Relaxed structures: Ti2ZnGe3

Biaxial strain was applied to Ti2ZnGe3 in the (100) plane. Positive strain is tensile. Indices refer to the conventional cell of the ordered crystal (Amm2). The atoms and the rest of the lattice relaxed, so that the only stress is the imposed one.

Ti2ZnGe3 (Amm2), relaxed in r2SCAN+SOC:
{"group": "Amm2", "cell": {"a": 3.668, "b": 3.671, "c": 13.969}, "sites": [["Ge", "2a", 0, 0, 0.6657], ["Ge", "2b", 0.5, 0, 0.5284], ["Ge", "2b", 0.5, 0, 0.8497], ["Ti", "2a", 0, 0, 0.0001], ["Ti", "2b", 0.5, 0, 0.191], ["Zn", "2a", 0, 0, 0.3438]]}

Ti2ZnGe3 (Amm2), relaxed in HSE12s:
{"group": "Amm2", "cell": {"a": 3.667, "b": 3.692, "c": 13.788}, "sites": [["Ge", "2a", 0, 0, 0.6672], ["Ge", "2b", 0.5, 0, 0.5271], ["Ge", "2b", 0.5, 0, 0.8514], ["Ti", "2a", 0, 0, 0.0021], ["Ti", "2b", 0.5, 0, 0.188], ["Zn", "2a", 0, 0, 0.343]]}

Ti2ZnGe3 (Amm2), relaxed in HSE06:
{"group": "Amm2", "cell": {"a": 3.671, "b": 3.686, "c": 13.824}, "sites": [["Ge", "2a", 0, 0, 0.667], ["Ge", "2b", 0.5, 0, 0.5273], ["Ge", "2b", 0.5, 0, 0.8511], ["Ti", "2a", 0, 0, 0.0016], ["Ti", "2b", 0.5, 0, 0.1887], ["Zn", "2a", 0, 0, 0.3431]]}

Ti2ZnGe3 (Amm2), -2% biaxial strain in the (100) plane, relaxed in r2SCAN:
{"group": "Amm2", "cell": {"a": 3.719, "b": 3.598, "c": 13.69}, "sites": [["Ge", "2a", 0, 0, 0.3337], ["Ge", "2b", 0.5, 0, 0.1498], ["Ge", "2b", 0.5, 0, 0.472], ["Ti", "2a", 0, 0, 0.9994], ["Ti", "2b", 0.5, 0, 0.8092], ["Zn", "2a", 0, 0, 0.6572]]}

Ti2ZnGe3 (Amm2), -2% biaxial strain in the (100) plane, relaxed in PBEsol:
{"group": "Amm2", "cell": {"a": 3.707, "b": 3.577, "c": 13.525}, "sites": [["Ge", "2a", 0, 0, 0.333], ["Ge", "2b", 0.5, 0, 0.1502], ["Ge", "2b", 0.5, 0, 0.4728], ["Ti", "2a", 0, 0, 0.9988], ["Ti", "2b", 0.5, 0, 0.8095], ["Zn", "2a", 0, 0, 0.657]]}

Ti2ZnGe3 (Amm2), -2% biaxial strain in the (100) plane, relaxed in r2SCAN+SOC:
{"group": "Amm2", "cell": {"a": 3.719, "b": 3.597, "c": 13.69}, "sites": [["Ge", "2a", 0, 0, 0.6663], ["Ge", "2b", 0.5, 0, 0.528], ["Ge", "2b", 0.5, 0, 0.8502], ["Ti", "2a", 0, 0, 0.0006], ["Ti", "2b", 0.5, 0, 0.1908], ["Zn", "2a", 0, 0, 0.3427]]}

Ti2ZnGe3 (Amm2), -2% biaxial strain in the (100) plane, relaxed in HSE12s:
{"group": "Amm2", "cell": {"a": 3.713, "b": 3.619, "c": 13.51}, "sites": [["Ge", "2a", 0, 0, 0.3323], ["Ge", "2b", 0.5, 0, 0.1489], ["Ge", "2b", 0.5, 0, 0.4733], ["Ti", "2a", 0, 0, 0.9973], ["Ti", "2b", 0.5, 0, 0.8118], ["Zn", "2a", 0, 0, 0.6577]]}

Ti2ZnGe3 (Amm2), -2% biaxial strain in the (100) plane, relaxed in HSE06:
{"group": "Amm2", "cell": {"a": 3.717, "b": 3.612, "c": 13.545}, "sites": [["Ge", "2a", 0, 0, 0.3325], ["Ge", "2b", 0.5, 0, 0.149], ["Ge", "2b", 0.5, 0, 0.4731], ["Ti", "2a", 0, 0, 0.9978], ["Ti", "2b", 0.5, 0, 0.8113], ["Zn", "2a", 0, 0, 0.6576]]}

Ti2ZnGe3 (Amm2), -1% biaxial strain in the (100) plane, relaxed in r2SCAN:
{"group": "Amm2", "cell": {"a": 3.694, "b": 3.634, "c": 13.829}, "sites": [["Ge", "2a", 0, 0, 0.334], ["Ge", "2b", 0.5, 0, 0.1501], ["Ge", "2b", 0.5, 0, 0.4717], ["Ti", "2a", 0, 0, 0.9997], ["Ti", "2b", 0.5, 0, 0.8091], ["Zn", "2a", 0, 0, 0.6567]]}

Ti2ZnGe3 (Amm2), -1% biaxial strain in the (100) plane, relaxed in PBEsol:
{"group": "Amm2", "cell": {"a": 3.68, "b": 3.613, "c": 13.663}, "sites": [["Ge", "2a", 0, 0, 0.3332], ["Ge", "2b", 0.5, 0, 0.1504], ["Ge", "2b", 0.5, 0, 0.4726], ["Ti", "2a", 0, 0, 0.9991], ["Ti", "2b", 0.5, 0, 0.8093], ["Zn", "2a", 0, 0, 0.6566]]}

Ti2ZnGe3 (Amm2), -1% biaxial strain in the (100) plane, relaxed in r2SCAN+SOC:
{"group": "Amm2", "cell": {"a": 3.694, "b": 3.634, "c": 13.83}, "sites": [["Ge", "2a", 0, 0, 0.666], ["Ge", "2b", 0.5, 0, 0.5282], ["Ge", "2b", 0.5, 0, 0.85], ["Ti", "2a", 0, 0, 0.0003], ["Ti", "2b", 0.5, 0, 0.1909], ["Zn", "2a", 0, 0, 0.3432]]}

Ti2ZnGe3 (Amm2), -1% biaxial strain in the (100) plane, relaxed in HSE12s:
{"group": "Amm2", "cell": {"a": 3.691, "b": 3.656, "c": 13.648}, "sites": [["Ge", "2a", 0, 0, 0.3326], ["Ge", "2b", 0.5, 0, 0.1488], ["Ge", "2b", 0.5, 0, 0.4731], ["Ti", "2a", 0, 0, 0.9975], ["Ti", "2b", 0.5, 0, 0.8119], ["Zn", "2a", 0, 0, 0.6573]]}

Ti2ZnGe3 (Amm2), -1% biaxial strain in the (100) plane, relaxed in HSE06:
{"group": "Amm2", "cell": {"a": 3.694, "b": 3.649, "c": 13.683}, "sites": [["Ge", "2a", 0, 0, 0.3328], ["Ge", "2b", 0.5, 0, 0.1489], ["Ge", "2b", 0.5, 0, 0.4729], ["Ti", "2a", 0, 0, 0.9981], ["Ti", "2b", 0.5, 0, 0.8113], ["Zn", "2a", 0, 0, 0.6572]]}

Ti2ZnGe3 (Amm2), +1% biaxial strain in the (100) plane, relaxed in r2SCAN:
{"group": "Amm2", "cell": {"a": 3.643, "b": 3.708, "c": 14.109}, "sites": [["Ge", "2a", 0, 0, 0.6655], ["Ge", "2b", 0.5, 0, 0.5286], ["Ge", "2b", 0.5, 0, 0.8493], ["Ti", "2a", 0, 0, 0.9998], ["Ti", "2b", 0.5, 0, 0.1912], ["Zn", "2a", 0, 0, 0.3443]]}

Ti2ZnGe3 (Amm2), +1% biaxial strain in the (100) plane, relaxed in PBEsol:
{"group": "Amm2", "cell": {"a": 3.626, "b": 3.686, "c": 13.939}, "sites": [["Ge", "2a", 0, 0, 0.6662], ["Ge", "2b", 0.5, 0, 0.5276], ["Ge", "2b", 0.5, 0, 0.849], ["Ti", "2a", 0, 0, 0.0004], ["Ti", "2b", 0.5, 0, 0.191], ["Zn", "2a", 0, 0, 0.3445]]}

Ti2ZnGe3 (Amm2), +1% biaxial strain in the (100) plane, relaxed in r2SCAN+SOC:
{"group": "Amm2", "cell": {"a": 3.642, "b": 3.707, "c": 14.109}, "sites": [["Ge", "2a", 0, 0, 0.6654], ["Ge", "2b", 0.5, 0, 0.5286], ["Ge", "2b", 0.5, 0, 0.8493], ["Ti", "2a", 0, 0, 0.9998], ["Ti", "2b", 0.5, 0, 0.1912], ["Zn", "2a", 0, 0, 0.3443]]}

Ti2ZnGe3 (Amm2), +1% biaxial strain in the (100) plane, relaxed in HSE12s:
{"group": "Amm2", "cell": {"a": 3.644, "b": 3.729, "c": 13.924}, "sites": [["Ge", "2a", 0, 0, 0.667], ["Ge", "2b", 0.5, 0, 0.5273], ["Ge", "2b", 0.5, 0, 0.8514], ["Ti", "2a", 0, 0, 0.0019], ["Ti", "2b", 0.5, 0, 0.1878], ["Zn", "2a", 0, 0, 0.3432]]}

Ti2ZnGe3 (Amm2), +1% biaxial strain in the (100) plane, relaxed in HSE06:
{"group": "Amm2", "cell": {"a": 3.647, "b": 3.723, "c": 13.96}, "sites": [["Ge", "2a", 0, 0, 0.6668], ["Ge", "2b", 0.5, 0, 0.5274], ["Ge", "2b", 0.5, 0, 0.8509], ["Ti", "2a", 0, 0, 0.0012], ["Ti", "2b", 0.5, 0, 0.1888], ["Zn", "2a", 0, 0, 0.3435]]}

Ti2ZnGe3 (Amm2), +2% biaxial strain in the (100) plane, relaxed in r2SCAN:
{"group": "Amm2", "cell": {"a": 3.616, "b": 3.745, "c": 14.249}, "sites": [["Ge", "2a", 0, 0, 0.6652], ["Ge", "2b", 0.5, 0, 0.5287], ["Ge", "2b", 0.5, 0, 0.8489], ["Ti", "2a", 0, 0, 0.9996], ["Ti", "2b", 0.5, 0, 0.1914], ["Zn", "2a", 0, 0, 0.3449]]}

Ti2ZnGe3 (Amm2), +2% biaxial strain in the (100) plane, relaxed in PBEsol:
{"group": "Amm2", "cell": {"a": 3.599, "b": 3.723, "c": 14.077}, "sites": [["Ge", "2a", 0, 0, 0.6659], ["Ge", "2b", 0.5, 0, 0.5277], ["Ge", "2b", 0.5, 0, 0.8486], ["Ti", "2a", 0, 0, 0.0002], ["Ti", "2b", 0.5, 0, 0.1912], ["Zn", "2a", 0, 0, 0.345]]}

Ti2ZnGe3 (Amm2), +2% biaxial strain in the (100) plane, relaxed in r2SCAN+SOC:
{"group": "Amm2", "cell": {"a": 3.616, "b": 3.744, "c": 14.249}, "sites": [["Ge", "2a", 0, 0, 0.6651], ["Ge", "2b", 0.5, 0, 0.5287], ["Ge", "2b", 0.5, 0, 0.8489], ["Ti", "2a", 0, 0, 0.9996], ["Ti", "2b", 0.5, 0, 0.1914], ["Zn", "2a", 0, 0, 0.3449]]}

Ti2ZnGe3 (Amm2), +2% biaxial strain in the (100) plane, relaxed in HSE12s:
{"group": "Amm2", "cell": {"a": 3.619, "b": 3.766, "c": 14.061}, "sites": [["Ge", "2a", 0, 0, 0.6669], ["Ge", "2b", 0.5, 0, 0.5274], ["Ge", "2b", 0.5, 0, 0.8514], ["Ti", "2a", 0, 0, 0.0015], ["Ti", "2b", 0.5, 0, 0.1878], ["Zn", "2a", 0, 0, 0.3435]]}

Ti2ZnGe3 (Amm2), +2% biaxial strain in the (100) plane, relaxed in HSE06:
{"group": "Amm2", "cell": {"a": 3.621, "b": 3.76, "c": 14.098}, "sites": [["Ge", "2a", 0, 0, 0.6666], ["Ge", "2b", 0.5, 0, 0.5276], ["Ge", "2b", 0.5, 0, 0.8507], ["Ti", "2a", 0, 0, 0.0009], ["Ti", "2b", 0.5, 0, 0.189], ["Zn", "2a", 0, 0, 0.344]]}

Ti2ZnGe3 (Amm2), +2% biaxial strain in the (100) plane, other dimensions held, relaxed in r2SCAN:
{"group": "Amm2", "cell": {"a": 3.668, "b": 3.745, "c": 14.249}, "sites": [["Ge", "2a", 0, 0, 0.6653], ["Ge", "2b", 0.5, 0, 0.5289], ["Ge", "2b", 0.5, 0, 0.8495], ["Ti", "2a", 0, 0, 0.9997], ["Ti", "2b", 0.5, 0, 0.1911], ["Zn", "2a", 0, 0, 0.3443]]}

Ti2ZnGe3 (Amm2), +2% biaxial strain in the (100) plane, other dimensions held, relaxed in PBEsol:
{"group": "Amm2", "cell": {"a": 3.653, "b": 3.723, "c": 14.077}, "sites": [["Ge", "2a", 0, 0, 0.666], ["Ge", "2b", 0.5, 0, 0.5279], ["Ge", "2b", 0.5, 0, 0.849], ["Ti", "2a", 0, 0, 0.0003], ["Ti", "2b", 0.5, 0, 0.1909], ["Zn", "2a", 0, 0, 0.3445]]}

Ti2ZnGe3 (Amm2), +2% biaxial strain in the (100) plane, other dimensions held, relaxed in r2SCAN+SOC:
{"group": "Amm2", "cell": {"a": 3.668, "b": 3.744, "c": 14.249}, "sites": [["Ge", "2a", 0, 0, 0.6652], ["Ge", "2b", 0.5, 0, 0.5289], ["Ge", "2b", 0.5, 0, 0.8494], ["Ti", "2a", 0, 0, 0.9997], ["Ti", "2b", 0.5, 0, 0.1912], ["Zn", "2a", 0, 0, 0.3443]]}

Ti2ZnGe3 (Amm2), +2% biaxial strain in the (100) plane, other dimensions held, relaxed in HSE12s:
{"group": "Amm2", "cell": {"a": 3.667, "b": 3.766, "c": 14.061}, "sites": [["Ge", "2a", 0, 0, 0.6669], ["Ge", "2b", 0.5, 0, 0.5275], ["Ge", "2b", 0.5, 0, 0.852], ["Ti", "2a", 0, 0, 0.0018], ["Ti", "2b", 0.5, 0, 0.1875], ["Zn", "2a", 0, 0, 0.343]]}

Ti2ZnGe3 (Amm2), +2% biaxial strain in the (100) plane, other dimensions held, relaxed in HSE06:
{"group": "Amm2", "cell": {"a": 3.671, "b": 3.76, "c": 14.098}, "sites": [["Ge", "2a", 0, 0, 0.6666], ["Ge", "2b", 0.5, 0, 0.5277], ["Ge", "2b", 0.5, 0, 0.8513], ["Ti", "2a", 0, 0, 0.0011], ["Ti", "2b", 0.5, 0, 0.1885], ["Zn", "2a", 0, 0, 0.3434]]}
